Relaxed structures from a DFT study of MeOH adsorbed on amorphous Si3N4 with 4.3 NH2 and 4.3 NH per nm²

They can include metastable forms and reference structures, such as a clean host or a free molecule. Learned potentials proposed many of the starting structures, and made any amorphous part.

A slab (CH32N46OSi31), relaxed in r2SCAN+rVV10 with the first 39 atoms held:
111
Lattice="10.7284 0 0 0.5929 10.8538 0 0 0 26" pbc="T T F"
H 2.188 4.547 5
H 5.754 2.33 5.18
H 10.494 4.261 5.169
H 3.997 7.335 5.398
H 6.981 8.052 5.417
H 3.483 2.948 5.589
H 6.258 10.457 5.727
H 5.228 4.859 5.786
Si 1.007 4.577 5.898
H 1.956 8.568 6.009
H 10.335 1.802 6.179
N 3.734 6.919 6.282
Si 5.192 1.868 6.478
N 3.711 2.662 6.536
N 8.811 6.255 6.483
H 2.967 10.382 6.474
N 5.474 0.144 6.553
H 8.732 0.884 6.606
H 11.187 8.916 6.608
N 0.959 6.191 6.706
Si 7.428 7.49 6.714
N 8.138 0.096 6.828
Si 4.791 5.75 6.882
Si 2.231 7.385 6.867
N 10.335 8.554 7.019
N 1.193 3.546 7.276
Si 10.277 6.88 7.401
N 3.258 10.443 7.433
Si 10.619 2.415 7.501
N 6.178 6.616 7.522
Si 6.697 0.455 7.707
N 6.376 2.136 7.84
Si 2.889 3.427 7.774
Si 9.291 9.658 7.783
Si 8.696 4.95 7.914
N 7.897 8.588 7.904
N 9.094 3.269 7.985
N 3.942 4.813 8.137
N 2.371 7.853 8.543
Si 2.259 0.795 8.617
N 0.537 1.138 8.563
Si 3.485 9.261 8.631
Si 7.496 3.03 8.839
N 9.805 5.959 8.788
N 7.274 4.742 8.892
N 3.076 2.263 8.999
N 4.978 8.629 9.004
Si 6.637 8.916 9.04
Si 6.423 6.202 9.214
N 7.1 10.53 9.344
N 9.641 10.516 9.319
Si 3.919 5.102 9.818
N 3.42 10.56 9.809
Si 10.519 0.268 9.901
Si 1.961 7.075 10.1
N 7.036 7.588 10.097
N 5.009 6.287 10.236
N 2.293 5.35 10.261
N 7.786 2.465 10.461
Si 10.038 5.748 10.451
Si 8.418 10.331 10.515
Si 3.657 2.449 10.622
N 4.63 3.8 10.607
Si 4.699 7.942 10.622
N 0.956 9.683 10.618
N 10.532 4.116 10.836
N 11.11 7.056 10.765
N 3.029 7.997 11.141
N 4.739 1.267 11.236
N 10.479 1.362 11.27
Si 9.427 2.775 11.281
Si 4.375 10.705 11.263
Si 1.467 4.257 11.37
Si 10.628 8.576 11.431
N 8.949 8.856 11.385
H 5.058 4.064 11.486
N 8.739 6.028 11.523
Si 6.446 1.775 11.55
N 2.228 2.701 11.584
Si 7.902 7.499 11.553
N 5.258 9.278 11.592
Si 2.139 9.37 11.841
N 7.381 0.389 11.897
Si 1.267 1.402 12.226
H 8.565 5.303 12.212
N 2.939 10.836 12.317
H 5.752 9.119 12.465
H 7.864 10.682 12.729
N 6.199 2.811 12.887
N 8.992 3.227 12.899
N 1.635 5 12.944
N 0.857 8.815 12.882
H 1.143 5.881 13.039
N 6.967 7.577 13.009
H 6.806 3.581 13.116
H 6.23 6.88 13.111
H 3.482 5.548 13.22
H 5.287 2.886 13.308
H 8.452 2.54 13.413
H 9.829 3.415 13.44
O 4.329 5.882 13.594
H 0.966 8.156 13.639
H 1.375 4.383 13.708
N 0.781 1.844 13.831
H 7.517 7.596 13.859
H 3.653 7.812 14.019
H 10.707 1.32 14.16
H 1.526 1.715 14.505
C 3.971 6.89 14.523
H 4.847 7.118 15.132
H 3.168 6.558 15.192

A slab (CH32N46OSi31), relaxed in r2SCAN+rVV10 with the first 39 atoms held:
111
Lattice="10.7284 0 0 0.5929 10.8538 0 0 0 26" pbc="T T F"
H 2.188 4.547 5
H 5.754 2.33 5.18
H 10.494 4.261 5.169
H 3.997 7.335 5.398
H 6.981 8.052 5.417
H 3.483 2.948 5.589
H 6.258 10.457 5.727
H 5.228 4.859 5.786
Si 1.007 4.577 5.898
H 1.956 8.568 6.009
H 10.335 1.802 6.179
N 3.734 6.919 6.282
Si 5.192 1.868 6.478
N 3.711 2.662 6.536
N 8.811 6.255 6.483
H 2.967 10.382 6.474
N 5.474 0.144 6.553
H 8.732 0.884 6.606
H 11.187 8.916 6.608
N 0.959 6.191 6.706
Si 7.428 7.49 6.714
N 8.138 0.096 6.828
Si 4.791 5.75 6.882
Si 2.231 7.385 6.867
N 10.335 8.554 7.019
N 1.193 3.546 7.276
Si 10.277 6.88 7.401
N 3.258 10.443 7.433
Si 10.619 2.415 7.501
N 6.178 6.616 7.522
Si 6.697 0.455 7.707
N 6.376 2.136 7.84
Si 2.889 3.427 7.774
Si 9.291 9.658 7.783
Si 8.696 4.95 7.914
N 7.897 8.588 7.904
N 9.094 3.269 7.985
N 3.942 4.813 8.137
N 2.371 7.853 8.543
Si 2.26 0.795 8.617
N 0.537 1.138 8.564
Si 3.484 9.262 8.63
Si 7.496 3.03 8.84
N 9.806 5.958 8.788
N 7.274 4.742 8.892
N 3.077 2.265 9.001
N 4.978 8.631 9.001
Si 6.637 8.916 9.039
Si 6.421 6.201 9.214
N 7.101 10.53 9.342
N 9.642 10.514 9.319
Si 3.919 5.099 9.817
N 3.418 10.559 9.809
Si 10.519 0.269 9.902
Si 1.962 7.076 10.1
N 7.035 7.588 10.097
N 5.005 6.29 10.232
N 2.294 5.351 10.262
N 7.786 2.466 10.461
Si 10.037 5.75 10.452
Si 8.418 10.327 10.514
Si 3.659 2.453 10.624
N 4.635 3.805 10.622
Si 4.698 7.945 10.618
N 0.955 9.684 10.621
N 10.533 4.119 10.841
N 11.11 7.058 10.764
N 3.029 7.996 11.143
N 4.738 1.267 11.232
N 10.48 1.364 11.27
Si 9.425 2.776 11.283
Si 4.374 10.706 11.262
Si 1.467 4.26 11.371
Si 10.627 8.576 11.432
N 8.947 8.852 11.386
Si 6.446 1.772 11.548
H 4.969 4.116 11.529
N 8.739 6.029 11.525
N 2.229 2.704 11.589
Si 7.898 7.497 11.554
N 5.259 9.28 11.588
Si 2.139 9.369 11.844
N 7.381 0.385 11.892
Si 1.267 1.403 12.226
H 8.567 5.301 12.212
N 2.938 10.837 12.318
H 5.749 9.12 12.462
H 7.874 10.688 12.731
N 6.215 2.769 12.924
N 8.989 3.233 12.899
N 1.647 5.017 12.941
N 0.856 8.813 12.883
H 1.194 5.922 13.012
N 6.957 7.571 13.008
H 6.768 3.602 13.056
H 3.506 5.416 13.142
H 6.197 6.899 13.1
H 5.267 2.905 13.24
H 8.418 2.57 13.411
H 9.826 3.4 13.447
O 4.463 5.459 13.383
H 0.961 8.156 13.642
H 1.344 4.426 13.709
N 0.778 1.844 13.831
H 7.499 7.569 13.863
H 10.697 1.325 14.154
H 1.52 1.702 14.507
C 4.54 5.17 14.767
H 4.019 4.238 15.02
H 5.593 5.052 15.03
H 4.118 5.977 15.378

A slab (CH32N46OSi31), relaxed in r2SCAN+rVV10 with the first 39 atoms held:
111
Lattice="10.7284 0 0 0.5929 10.8538 0 0 0 26" pbc="T T F"
H 2.188 4.547 5
H 5.754 2.33 5.18
H 10.494 4.261 5.169
H 3.997 7.335 5.398
H 6.981 8.052 5.417
H 3.483 2.948 5.589
H 6.258 10.457 5.727
H 5.228 4.859 5.786
Si 1.007 4.577 5.898
H 1.956 8.568 6.009
H 10.335 1.802 6.179
N 3.734 6.919 6.282
Si 5.192 1.868 6.478
N 3.711 2.662 6.536
N 8.811 6.255 6.483
H 2.967 10.382 6.474
N 5.474 0.144 6.553
H 8.732 0.884 6.606
H 11.187 8.916 6.608
N 0.959 6.191 6.706
Si 7.428 7.49 6.714
N 8.138 0.096 6.828
Si 4.791 5.75 6.882
Si 2.231 7.385 6.867
N 10.335 8.554 7.019
N 1.193 3.546 7.276
Si 10.277 6.88 7.401
N 3.258 10.443 7.433
Si 10.619 2.415 7.501
N 6.178 6.616 7.522
Si 6.697 0.455 7.707
N 6.376 2.136 7.84
Si 2.889 3.427 7.774
Si 9.291 9.658 7.783
Si 8.696 4.95 7.914
N 7.897 8.588 7.904
N 9.094 3.269 7.985
N 3.942 4.813 8.137
N 2.371 7.853 8.543
Si 2.26 0.795 8.617
N 0.537 1.139 8.564
Si 3.484 9.262 8.63
Si 7.496 3.03 8.84
N 9.806 5.958 8.788
N 7.274 4.742 8.892
N 3.077 2.265 9.001
N 4.978 8.631 9.001
Si 6.637 8.916 9.039
Si 6.421 6.201 9.214
N 7.101 10.53 9.342
N 9.642 10.513 9.319
Si 3.919 5.1 9.817
N 3.417 10.559 9.809
Si 10.519 0.269 9.902
Si 1.961 7.077 10.1
N 7.034 7.588 10.097
N 5.005 6.29 10.232
N 2.293 5.351 10.263
N 7.786 2.466 10.461
Si 10.037 5.75 10.452
Si 8.418 10.327 10.514
Si 3.659 2.453 10.623
N 4.634 3.805 10.622
Si 4.698 7.945 10.618
N 0.955 9.684 10.622
N 10.532 4.118 10.84
N 11.11 7.058 10.764
N 3.029 7.997 11.143
N 4.738 1.267 11.231
N 10.479 1.364 11.27
Si 9.424 2.777 11.282
Si 4.373 10.706 11.261
Si 1.466 4.26 11.37
Si 10.627 8.576 11.433
N 8.947 8.852 11.386
Si 6.446 1.772 11.547
H 4.967 4.117 11.53
N 8.738 6.029 11.526
N 2.229 2.704 11.588
Si 7.898 7.497 11.554
N 5.258 9.28 11.588
Si 2.139 9.369 11.844
N 7.38 0.385 11.891
Si 1.266 1.403 12.226
H 8.565 5.3 12.211
N 2.938 10.838 12.318
H 5.751 9.121 12.461
H 7.875 10.688 12.732
N 6.214 2.769 12.922
N 8.987 3.235 12.898
N 1.643 5.013 12.942
N 0.856 8.813 12.883
H 1.184 5.915 13.017
N 6.957 7.573 13.009
H 6.766 3.603 13.056
H 3.502 5.416 13.144
H 6.196 6.902 13.101
H 5.266 2.902 13.238
H 8.417 2.572 13.411
H 9.824 3.406 13.446
O 4.458 5.461 13.388
H 0.962 8.155 13.641
H 1.343 4.416 13.707
N 0.778 1.847 13.83
H 7.499 7.573 13.863
H 10.698 1.329 14.154
H 1.52 1.707 14.506
C 4.531 5.146 14.767
H 4.035 4.194 14.997
H 5.584 5.051 15.037
H 4.083 5.928 15.391
